Relaxed structures from a DFT study of Sn on Hf's site next to interstitial N in HfO2 (P21/c); on the O site with 3 Hf at 2.04 to 2.14 Å

They can include metastable forms, forms that only their symmetry keeps from distorting, and reference structures, such as a clean host or a free molecule. Many lattices were held, and may come from another functional. Learned potentials proposed many of the starting structures, and made any amorphous part.

A supercell with the defect (47 Hf, 1 N, 96 O and 1 Sn atoms, charge -1), relaxed in r2SCAN:
145
Lattice="-4.2489 10.3633 -5.2169 4.2489 10.3633 5.2169 11.0918 -5.1816 -5.2374" pbc="T T T"
Sn 7.705 5.414 -8.907
O 6.159 6.504 -7.971
O 6.659 3.839 -7.736
O 6.657 9.022 -7.736
O 8.481 0.873 -7.043
O 3.383 6.02 -7.046
O 8.463 6.051 -6.95
O 8.472 11.228 -7.035
Hf 5.09 10.141 -6.757
Hf 5.086 4.952 -6.748
Hf 7.303 2.371 -6.317
Hf 2.209 7.549 -6.348
Hf 7.304 7.566 -6.303
O -1.114 8.446 -6.191
O 9.018 -1.714 -6.052
O 9.023 3.456 -6.052
O 3.963 8.597 -6.073
O 3.913 3.446 -6.031
O 9.027 8.651 -6.032
O 10.809 -3.904 -5.378
O 10.841 1.27 -5.356
O 0.652 6.397 -5.352
O 10.838 11.621 -5.35
O 0.683 11.691 -5.372
O 5.732 1.253 -5.341
O 5.743 6.43 -5.346
O 10.849 6.456 -5.308
O 5.732 11.617 -5.344
O 1.303 9.039 -5.186
O 6.226 3.919 -5.114
O 6.228 9.116 -5.109
O 8.041 1.725 -4.423
O 2.962 6.868 -4.438
O 8.036 6.935 -4.387
O 2.931 12.07 -4.408
O 8.045 12.084 -4.425
O -2.279 12.203 -4.362
O -0.632 10.084 -4.345
Hf 9.766 -2.365 -4.159
Hf -0.406 7.987 -4.216
Hf 9.769 13.17 -4.158
Hf 4.657 2.797 -4.13
Hf 9.762 2.805 -4.143
Hf 4.638 7.997 -4.141
Hf 9.771 8 -4.136
Hf -0.477 13.161 -4.128
Hf 4.635 13.152 -4.142
Hf 6.854 0.208 -3.699
Hf 11.987 0.222 -3.718
Hf 1.768 5.393 -3.707
Hf 6.867 5.405 -3.707
Hf 11.983 5.405 -3.7
Hf 1.65 10.554 -3.714
Hf 6.867 10.581 -3.703
Hf 11.994 10.593 -3.723
Hf 6.873 15.752 -3.713
N -1.639 9.535 -3.451
O 8.593 -0.861 -3.442
O 3.481 4.3 -3.414
O 8.594 4.326 -3.437
O 3.449 9.486 -3.431
O 8.592 9.507 -3.424
O 3.485 14.683 -3.443
O 8.593 14.664 -3.435
O 5.299 1.329 -2.727
O 10.415 1.336 -2.741
O 0.208 6.52 -2.737
O 5.299 6.519 -2.731
O 10.408 6.523 -2.722
O 5.301 11.693 -2.729
O 10.414 11.7 -2.736
O 0.173 11.758 -2.654
O 5.305 16.871 -2.739
O 5.793 -1.336 -2.53
O 0.676 3.846 -2.502
O 10.898 3.849 -2.507
O 5.798 3.851 -2.508
O 0.685 9.029 -2.462
O 5.782 9.031 -2.505
O 10.905 9.032 -2.514
O 0.675 14.224 -2.504
O 5.791 14.2 -2.506
O 2.472 0.835 -1.755
O 7.626 0.861 -1.818
O 2.507 6.049 -1.805
O 7.604 6.043 -1.797
O 12.719 6.049 -1.812
O 2.476 11.224 -1.813
O 7.613 11.231 -1.805
O 2.464 16.337 -1.798
Hf -0.888 4.976 -1.535
Hf 4.225 4.959 -1.524
Hf 9.335 4.972 -1.527
Hf 9.334 10.148 -1.535
Hf -0.886 10.162 -1.46
Hf 4.192 10.151 -1.548
Hf -0.89 15.334 -1.524
Hf 4.222 15.318 -1.537
Hf 4.192 -0.233 -1.444
Hf 1.312 2.379 -1.083
Hf 6.457 2.373 -1.105
Hf 11.546 2.375 -1.101
Hf 1.322 7.554 -1.096
Hf 6.43 7.563 -1.092
Hf 11.544 7.562 -1.097
Hf 1.326 12.747 -1.085
Hf 6.432 12.733 -1.09
Hf 1.335 17.899 -1.106
O 3.043 3.448 -0.814
O 8.175 3.457 -0.819
O 13.266 3.454 -0.836
O 3.044 8.638 -0.809
O 8.155 8.643 -0.814
O 3.065 13.8 -0.822
O 4.862 6.445 -0.121
O 9.977 6.439 -0.121
O 4.866 11.612 -0.122
O 5.351 3.938 0.102
O 10.477 3.922 0.1
O 0.229 3.953 0.1
O 0.243 9.11 0.136
O 5.357 9.109 0.107
O 10.469 9.107 0.091
O 0.252 14.298 0.113
O 5.367 14.272 0.109
O 0.218 19.49 0.089
O 2.064 6.91 0.808
O 7.167 6.922 0.819
O 12.289 6.912 0.795
O 2.074 12.084 0.812
O 7.173 12.092 0.816
O 2.076 17.256 0.782
Hf 3.79 7.993 1.081
Hf 8.892 8.003 1.093
Hf 3.796 13.163 1.082
Hf 6 5.388 1.511
Hf 6.011 10.57 1.523
O 2.627 4.342 1.792
O 2.61 9.498 1.798
O 7.74 9.53 1.798
O 2.617 14.677 1.791
O 4.433 6.523 2.492
O 4.437 11.695 2.489
O 4.927 9.026 2.714
Hf 3.357 10.148 3.691
